Relaxed surfaces of Ba2IrO4 (C2/c)

Miller indices refer to the conventional cell with roughly a = 19.6 Å, b = 10.3 Å, c = 7.5 Å, beta = 110.8°. A slab's termination, or an adsorbate's site, needn't be the most stable one. Unless it was free, the lattice is the bulk crystal's, which may come from another functional.

A (111) slab (36 Ba, 18 Ir and 72 O atoms, net moment 3.8 μB), relaxed in r2SCAN:
126
Lattice="10.8402 0 0 -2.547 12.2296 0 0 0 29.7618" pbc="T T F"
Ba 4.512 7.732 8.109
Ba 3.076 0.874 8.15
O 2.003 3.299 8.153
O 5.621 5.354 8.189
O 8.707 0.662 8.279
O -1.151 8.016 8.26
Ba 8.004 10.482 8.327
Ba 0.205 5.554 8.45
Ba 7.39 3.136 8.502
O 5.047 10.269 8.892
O 0.016 10.616 8.851
O 0.697 0.734 8.951
O 1.72 7.942 9.012
O 6.867 7.936 8.95
O 5.848 0.711 9.072
O 10.042 3.187 9.131
O 8.392 5.517 9.159
Ba 2.535 10.435 9.392
Ba 3.807 4.302 9.623
Ir -0.025 8.786 9.717
Ir 9.812 1.294 9.816
Ir 1.076 2.614 9.779
Ir 6.524 6.061 9.824
Ir 8.61 7.415 9.828
Ir 5.068 12.122 9.756
O 2.881 1.951 10.466
O 4.68 6.689 10.461
O -1.878 9.308 10.478
O 6.954 11.624 10.479
O 1.378 4.416 10.622
O -0.433 6.961 10.641
O 8.011 1.745 10.681
O 6.246 4.259 10.709
Ba 6.014 9.208 11.262
O 0.957 9.499 11.29
O 4.129 11.362 11.346
O 0.06 1.888 11.437
O 7.537 6.855 11.494
Ba 5.418 1.656 11.643
Ba 9.285 4.411 11.609
Ba -1.01 11.63 11.563
Ba 2.067 6.962 11.652
Ba 9.023 0.485 13.028
Ba 5.54 5.732 13.015
O 3.515 0.594 13.228
Ba 1.773 3.058 13.174
O 4.264 8.209 13.169
O 0.078 5.556 13.303
Ba -1.321 8.017 13.275
O 7.679 10.237 13.258
Ba 2.46 10.433 13.4
O 4.798 3.177 13.904
O 0.691 0.515 14.019
O 9.644 3.028 14.035
O 2.928 5.633 13.953
O 6.389 0.749 14.097
O 1.453 8.022 14.137
O -0.386 10.407 14.139
O 8.105 5.495 14.198
Ir 4.601 1.389 14.838
Ir 3.341 7.486 14.83
Ir 2.459 0.04 14.881
Ba 7.217 3.132 14.855
Ir -0.97 4.823 14.932
Ir 1.186 6.154 14.881
Ba 5.995 9.177 14.907
Ir -2.229 10.919 14.923
O 2.758 1.902 15.623
O 0.919 4.286 15.625
O 5.107 6.814 15.563
O 3.568 9.28 15.727
O 6.823 11.56 15.665
O 1.68 11.793 15.743
O -0.556 6.676 15.809
O 8.414 9.132 15.858
Ba -0.088 1.875 16.362
O 5.533 2.072 16.504
Ba 3.693 4.292 16.487
O 2.294 6.753 16.458
O -1.143 11.715 16.534
O 8.948 4.1 16.593
Ba 0.599 9.251 16.587
Ba 7.672 6.577 16.747
Ba 4.189 11.824 16.734
Ba 0.305 5.347 18.109
Ba 7.794 10.653 18.119
Ba 3.382 0.679 18.198
Ba 3.927 7.898 18.153
O 5.675 5.454 18.268
O 2.312 10.421 18.325
O 9.083 0.947 18.416
O 1.415 2.81 18.472
Ba 7.198 3.101 18.5
O 2.805 5.347 19.12
O 0.994 7.892 19.139
O 6.966 8.05 19.053
O 5.201 10.563 19.08
O 6.258 0.685 19.283
O 4.25 3 19.284
O 8.532 5.62 19.301
O -0.51 10.358 19.296
Ir 4.602 4.894 19.934
Ir 6.688 6.248 19.938
Ir 3.4 11.014 19.946
Ir 8.144 0.187 20.005
Ir 2.397 3.523 20.045
Ir 1.296 9.694 19.983
Ba -1.435 8.007 20.139
Ba -0.163 1.873 20.37
O 4.82 6.792 20.603
O 3.17 9.122 20.631
O 0.652 4.367 20.749
O 7.364 11.598 20.689
O 6.345 4.373 20.812
O 1.674 11.575 20.811
O 2.356 1.693 20.91
O 8.165 2.039 20.87
Ba 2.166 6.755 21.312
Ba 5.822 9.173 21.259
Ba 5.208 1.827 21.435
O 3.522 4.293 21.502
O 4.505 11.647 21.483
O 7.591 6.955 21.573
O 0.369 9.01 21.609
Ba -0.704 11.435 21.612
Ba 8.7 4.577 21.653

A (11-1) slab (24 Ba, 12 Ir and 48 O atoms, net moment 7.7 μB), relaxed in r2SCAN:
84
Lattice="10.8402 0 0 -4.0272 10.4706 0 0 0 27.7154" pbc="T T F"
Ba 5.205 8.319 7.401
O -3.4 9.474 8.155
O 3.051 8.305 8.334
O 6.742 6.626 8.493
Ba -0.781 10.114 8.694
Ba 1.504 6.592 8.927
O -1.351 7.388 8.9
O 5.892 3.687 9.234
O 3.07 4.438 9.248
Ir 4.019 2.833 9.546
Ba 8.474 4.699 9.546
Ir 7.576 8.062 9.493
O 5.092 1.133 9.83
O 2.346 1.843 9.967
Ba -0.155 0.775 10.131
O 8.045 1.757 10.137
O 5.741 8.625 10.097
Ba 5.173 5.874 10.555
O 0.613 8.646 10.636
Ba 3.185 9.547 10.627
Ir 6.231 2.49 10.804
O -2.252 9.389 10.78
Ir -1.14 7.658 10.898
O -0.141 5.902 11.063
O 7.867 6.782 11.082
O 2.717 6.705 11.358
O 4.566 3.255 11.686
Ba 1.819 4.041 11.734
O -0.651 2.964 11.773
O 7.387 3.857 11.773
Ir 8.417 2.095 12.123
Ir 0.961 7.294 12.203
Ba 3.878 0.369 12.382
O 6.567 1.247 12.383
O 9.354 0.305 12.46
O -0.898 7.911 12.907
Ba 7.212 8.612 13.097
O 1.919 8.713 13.251
Ba -1.846 5.268 13.472
O 6.172 6.131 13.645
O 1.251 5.984 13.7
Ba 3.712 6.921 13.758
Ba 0.14 1.735 13.957
O 2.601 2.672 14.016
O 8.521 2.526 14.07
Ba 5.698 3.388 14.244
O -2.094 10.414 14.464
Ba 7.481 0.044 14.618
O 4.75 0.746 14.808
O -2.715 7.409 15.332
Ba -0.026 8.287 15.333
O 5.338 8.352 15.256
Ir 2.891 1.363 15.512
Ir 6.275 6.561 15.593
O 7.305 4.8 15.942
O 4.503 5.692 15.942
Ba 2.033 4.616 15.982
O -0.714 5.401 16.03
O 1.135 1.951 16.358
O 6.825 1.875 16.633
O 3.993 2.754 16.653
Ir 4.992 0.999 16.818
Ir 8.461 6.166 16.911
O 2.077 9.738 16.936
O 3.239 0.011 17.079
Ba -3.36 9.58 17.088
Ba 9.52 2.782 17.161
O 8.951 0.031 17.618
O 6.647 6.899 17.579
Ba 4.007 7.882 17.585
O 1.506 6.814 17.748
O -1.24 7.523 17.885
Ir 7.116 0.595 18.223
Ba 6.218 3.957 18.169
Ir -0.167 5.824 18.17
O 0.782 4.218 18.467
O 8.801 4.97 18.481
O 5.203 1.269 18.815
Ba 2.348 2.065 18.788
Ba 0.606 9.013 19.021
O 7.95 2.03 19.222
O 0.801 0.351 19.381
O 3.224 9.653 19.561
Ba 9.488 0.338 20.314
